Relaxed structures from a DFT study of N on C's site next to a vacancy of Si in SiC (P63mc); 4H polytype

They can include metastable forms, forms that only their symmetry keeps from distorting, and reference structures, such as a clean host or a free molecule. Many lattices were held, and may come from another functional. Learned potentials proposed many of the starting structures, and made any amorphous part.

A supercell with the defect (47 C, 1 N and 47 Si atoms, charge -2, net moment 1 μB), relaxed in r2SCAN:
95
Lattice="9.2337 5.3311 0 -9.2337 5.3311 0 0 5.3311 10.0772" pbc="T T T"
Si -1.534 2.673 0
Si 4.618 2.67 0.001
Si 0.007 5.348 0.011
Si 3.085 5.345 0.006
C -1.535 2.66 1.894
C 1.54 2.658 1.886
C -6.157 5.326 1.887
C -3.073 5.33 1.887
C -0.003 5.326 1.897
C 3.083 5.326 1.895
C 6.156 5.331 1.892
C -4.615 7.995 1.895
C -1.523 8.004 1.866
C 4.619 7.994 1.889
C 0.001 10.638 1.861
C 1.535 7.978 2.021
Si 0.005 1.758 2.506
Si -4.623 4.435 2.509
Si -1.533 4.44 2.52
Si 1.541 4.443 2.516
Si 4.615 4.444 2.522
Si -6.157 7.093 2.517
Si -3.064 7.11 2.505
Si 0.044 7.126 2.504
Si 3.041 7.13 2.499
Si 6.148 7.111 2.516
Si 1.544 9.711 2.487
Si -1.532 9.767 2.512
C -1.541 4.435 4.417
C 1.538 4.442 4.417
C -6.159 7.112 4.418
C -3.075 7.105 4.402
C -0.023 7.091 4.43
C 3.1 7.096 4.423
C 6.161 7.104 4.418
C -4.612 9.769 4.416
C -1.536 9.768 4.41
C 1.54 9.793 4.417
C 4.618 9.771 4.411
C 0.001 12.435 4.407
Si -3.079 5.33 5.036
Si -0.005 5.332 5.046
Si 3.082 5.337 5.043
Si -4.615 7.992 5.038
Si -1.537 7.988 5.043
Si 1.54 7.996 5.001
Si 4.615 7.991 5.042
Si 7.697 7.992 5.04
Si -3.076 10.658 5.041
Si 0.007 10.659 5.036
Si 3.073 10.664 5.037
Si -7.701 8 5.057
C -0.001 5.327 6.936
C -4.615 7.989 6.911
C -1.545 8.003 6.93
C 1.538 8 6.917
C 4.618 8 6.93
C -6.161 10.663 6.916
C -3.082 10.662 6.931
C -0.008 10.664 6.918
C 3.085 10.666 6.918
C 6.159 10.663 6.926
C -1.538 13.328 6.932
C 1.522 13.34 6.958
Si -1.54 6.227 7.563
Si 1.543 6.219 7.551
Si -6.145 8.891 7.61
Si -3.09 8.884 7.573
Si 0.001 8.891 7.558
Si 3.074 8.891 7.558
Si 6.151 8.889 7.565
Si -4.629 11.549 7.569
Si -1.537 11.552 7.557
Si 1.541 11.557 7.565
Si 4.614 11.557 7.558
Si -0.017 14.228 7.601
N -0.232 14.349 9.348
C 1.529 6.197 9.444
C -6.015 8.956 9.386
C 1.546 11.367 9.389
C -1.541 6.237 9.457
C -3.049 8.891 9.464
C 0.001 8.883 9.455
C 3.084 8.874 9.456
C 6.145 8.894 9.46
C -4.614 11.576 9.461
C -1.523 11.583 9.45
C 4.625 11.556 9.452
Si -0.013 15.958 10.044
Si -4.649 8.024 10.061
Si 1.54 7.985 10.068
Si -6.155 10.609 10.059
Si -3.076 10.672 10.069
Si 6.155 10.673 10.073
Si -1.518 13.368 10.052

A supercell with the defect (47 C, 1 N and 47 Si atoms, charge -2, net moment 1 μB), relaxed in HSE06:
95
Lattice="9.2337 5.3311 0 -9.2337 5.3311 0 0 5.3311 10.0772" pbc="T T T"
Si -1.533 2.673 0
Si 4.619 2.671 0.001
Si 0.001 5.343 0.013
Si 3.091 5.342 0.008
C -1.534 2.66 1.895
C 1.541 2.658 1.887
C -6.156 5.327 1.886
C -3.073 5.33 1.888
C -0.004 5.326 1.898
C 3.084 5.326 1.896
C 6.157 5.331 1.892
C -4.615 7.996 1.896
C -1.523 8.004 1.866
C 4.62 7.994 1.889
C 0.001 10.638 1.861
C 1.535 7.977 2.024
Si 0.005 1.758 2.505
Si -4.623 4.435 2.509
Si -1.534 4.44 2.521
Si 1.541 4.443 2.517
Si 4.616 4.444 2.522
Si -6.156 7.093 2.517
Si -3.064 7.11 2.505
Si 0.044 7.127 2.506
Si 3.042 7.131 2.501
Si 6.149 7.111 2.516
Si 1.545 9.711 2.488
Si -1.532 9.768 2.512
C -1.541 4.435 4.418
C 1.538 4.442 4.417
C -6.159 7.113 4.418
C -3.075 7.105 4.403
C -0.025 7.091 4.431
C 3.102 7.096 4.424
C 6.161 7.104 4.418
C -4.612 9.769 4.417
C -1.537 9.768 4.411
C 1.54 9.794 4.417
C 4.619 9.771 4.412
C 0.001 12.435 4.407
Si -3.079 5.33 5.036
Si -0.005 5.331 5.047
Si 3.082 5.337 5.043
Si -4.615 7.993 5.037
Si -1.538 7.989 5.044
Si 1.54 7.996 4.997
Si 4.615 7.991 5.042
Si 7.697 7.992 5.04
Si -3.076 10.659 5.042
Si 0.007 10.659 5.035
Si 3.074 10.664 5.035
Si -7.701 8 5.057
C -0.002 5.328 6.936
C -4.615 7.989 6.911
C -1.546 8.003 6.931
C 1.538 8 6.915
C 4.618 8.001 6.931
C -6.162 10.664 6.915
C -3.083 10.663 6.932
C -0.008 10.664 6.918
C 3.085 10.666 6.917
C 6.158 10.664 6.927
C -1.539 13.328 6.932
C 1.522 13.341 6.959
Si -1.54 6.228 7.563
Si 1.543 6.22 7.55
Si -6.144 8.893 7.612
Si -3.092 8.885 7.574
Si 0.001 8.89 7.557
Si 3.074 8.891 7.557
Si 6.151 8.889 7.566
Si -4.63 11.549 7.57
Si -1.538 11.552 7.557
Si 1.54 11.557 7.557
Si 4.614 11.558 7.559
Si -0.019 14.229 7.601
N -0.237 14.351 9.346
C 1.53 6.197 9.444
C -6.013 8.958 9.386
C 1.545 11.355 9.385
C -1.54 6.238 9.457
C -3.046 8.891 9.465
C 0.002 8.882 9.455
C 3.084 8.875 9.455
C 6.144 8.896 9.461
C -4.613 11.58 9.461
C -1.524 11.584 9.451
C 4.625 11.558 9.452
Si -0.013 15.958 10.042
Si -4.649 8.028 10.06
Si 1.54 7.984 10.068
Si -6.151 10.609 10.057
Si -3.078 10.673 10.069
Si 6.156 10.674 10.073
Si -1.52 13.37 10.051

A supercell with the defect (47 C, 1 N and 47 Si atoms, charge -2, net moment 1 μB), relaxed in PBEsol:
95
Lattice="9.2337 5.3311 0 -9.2337 5.3311 0 0 5.3311 10.0772" pbc="T T T"
Si -1.535 2.671 0.001
Si 4.615 2.666 0.002
Si 0.022 5.358 0.002
C -1.536 2.659 1.895
C 1.539 2.659 1.886
C -6.159 5.327 1.89
C -3.074 5.328 1.888
C -0.004 5.327 1.894
C 3.083 5.325 1.893
C 6.157 5.328 1.893
C -4.615 7.992 1.896
C -1.523 8.002 1.866
C 4.619 7.991 1.891
C 0 10.638 1.863
C 1.536 7.984 2.015
Si 0.004 1.758 2.506
Si -4.623 4.434 2.511
Si -1.532 4.44 2.518
Si 1.54 4.444 2.515
Si 4.613 4.443 2.52
Si -6.158 7.096 2.518
Si -3.064 7.108 2.505
Si 0.043 7.125 2.503
Si 3.041 7.126 2.5
Si 6.15 7.108 2.519
Si 1.541 9.715 2.494
Si -1.533 9.766 2.514
C -1.541 4.434 4.416
C 1.538 4.442 4.415
C -6.16 7.113 4.417
C -3.075 7.104 4.402
C -0.024 7.091 4.427
C 3.1 7.095 4.422
C 6.161 7.103 4.418
C -4.612 9.768 4.415
C -1.536 9.767 4.411
C 1.54 9.796 4.418
C 4.618 9.77 4.411
C 0 12.435 4.406
Si -3.079 5.328 5.036
Si -0.005 5.331 5.046
Si 3.081 5.335 5.04
Si -4.615 7.991 5.035
Si -1.538 7.988 5.044
Si 1.539 7.996 4.995
Si 4.615 7.99 5.043
Si 7.698 7.992 5.04
Si -3.076 10.657 5.042
Si 0.006 10.661 5.039
Si 3.074 10.665 5.039
Si -7.703 8 5.054
C -0.001 5.326 6.937
C -4.616 7.987 6.911
C -1.545 8.003 6.932
C 1.537 8 6.913
C 4.617 7.998 6.932
C -6.162 10.659 6.916
C -3.083 10.661 6.932
C -0.008 10.666 6.919
C 3.086 10.666 6.917
C 6.16 10.661 6.927
C -1.538 13.327 6.932
C 1.52 13.337 6.952
Si 1.541 6.221 7.549
Si -1.54 6.226 7.563
Si -6.152 8.883 7.59
Si -3.091 8.883 7.571
Si 0.002 8.894 7.56
Si 3.072 8.893 7.56
Si 6.152 8.886 7.566
Si -4.631 11.546 7.567
Si -1.538 11.55 7.558
Si 1.542 11.554 7.58
Si 4.614 11.553 7.558
Si -0.016 14.226 7.6
C 1.525 6.198 9.445
C -6.018 8.95 9.386
C 1.551 11.4 9.394
N -0.223 14.344 9.352
C -1.542 6.234 9.458
C -3.056 8.887 9.463
C -0.004 8.886 9.456
C 3.086 8.872 9.457
C 6.145 8.887 9.461
C -4.62 11.563 9.46
C -1.526 11.578 9.451
C 4.626 11.55 9.452
Si -0.016 15.958 10.047
Si -4.64 8.007 10.068
Si 1.537 7.99 10.067
Si -6.165 10.619 10.069
Si -3.075 10.669 10.069
Si 3.071 10.679 10.075
Si 6.155 10.667 10.075
Si -1.517 13.362 10.052

A supercell with the defect (47 C, 1 N and 47 Si atoms, charge -2, net moment 1 μB), relaxed in RPBE:
95
Lattice="9.2337 5.3311 0 -9.2337 5.3311 0 0 5.3311 10.0772" pbc="T T T"
Si -1.535 2.671 0.001
Si 4.615 2.666 0.001
Si 0.022 5.359 0.004
C -1.536 2.659 1.895
C 1.539 2.659 1.886
C -6.159 5.326 1.889
C -3.074 5.328 1.888
C -0.003 5.328 1.895
C 3.082 5.326 1.893
C 6.157 5.329 1.893
C -4.615 7.993 1.896
C -1.523 8.002 1.867
C 4.618 7.991 1.891
C 0.001 10.638 1.864
C 1.536 7.983 2.002
Si 0.004 1.758 2.506
Si -4.623 4.434 2.511
Si -1.532 4.441 2.518
Si 1.54 4.444 2.515
Si 4.613 4.443 2.52
Si -6.158 7.095 2.518
Si -3.064 7.109 2.506
Si 0.045 7.126 2.503
Si 3.038 7.128 2.499
Si 6.149 7.108 2.518
Si 1.542 9.712 2.493
Si -1.532 9.766 2.514
C -1.541 4.434 4.416
C 1.538 4.441 4.415
C -6.16 7.113 4.417
C -3.075 7.104 4.402
C -0.023 7.091 4.427
C 3.1 7.095 4.421
C 6.161 7.103 4.418
C -4.612 9.768 4.415
C -1.536 9.767 4.411
C 1.54 9.795 4.417
C 4.618 9.77 4.411
C 0.001 12.435 4.406
Si -3.079 5.329 5.036
Si -0.005 5.331 5.045
Si 3.081 5.335 5.04
Si -4.615 7.991 5.035
Si -1.538 7.988 5.044
Si 1.539 7.996 4.996
Si 4.615 7.99 5.042
Si 7.698 7.992 5.04
Si -3.076 10.657 5.041
Si 0.007 10.661 5.039
Si 3.074 10.664 5.038
Si -7.702 8 5.055
C -0.001 5.326 6.937
C -4.616 7.988 6.912
C -1.545 8.003 6.932
C 1.537 8 6.914
C 4.617 7.998 6.932
C -6.162 10.659 6.917
C -3.083 10.661 6.932
C -0.007 10.666 6.92
C 3.086 10.667 6.918
C 6.16 10.661 6.927
C -1.538 13.327 6.932
C 1.52 13.338 6.953
Si -1.539 6.226 7.563
Si 1.541 6.221 7.55
Si -6.152 8.883 7.595
Si -3.091 8.884 7.572
Si 0.002 8.894 7.56
Si 3.072 8.893 7.56
Si 6.152 8.887 7.566
Si -4.63 11.547 7.568
Si -1.537 11.55 7.558
Si 1.542 11.556 7.58
Si 4.615 11.554 7.559
Si -0.015 14.225 7.601
C 1.526 6.197 9.446
C -6.031 8.942 9.391
C 1.551 11.41 9.398
N -0.209 14.336 9.358
C -1.541 6.233 9.458
C -3.057 8.887 9.463
C -0.002 8.887 9.456
C 3.085 8.873 9.457
C 6.146 8.888 9.461
C -4.62 11.563 9.46
C -1.526 11.579 9.451
C 4.625 11.551 9.452
Si -0.014 15.957 10.047
Si -4.644 8.009 10.067
Si 1.538 7.989 10.067
Si -6.164 10.615 10.068
Si -3.075 10.669 10.069
Si 3.072 10.68 10.076
Si 6.155 10.668 10.074
Si -1.516 13.362 10.053
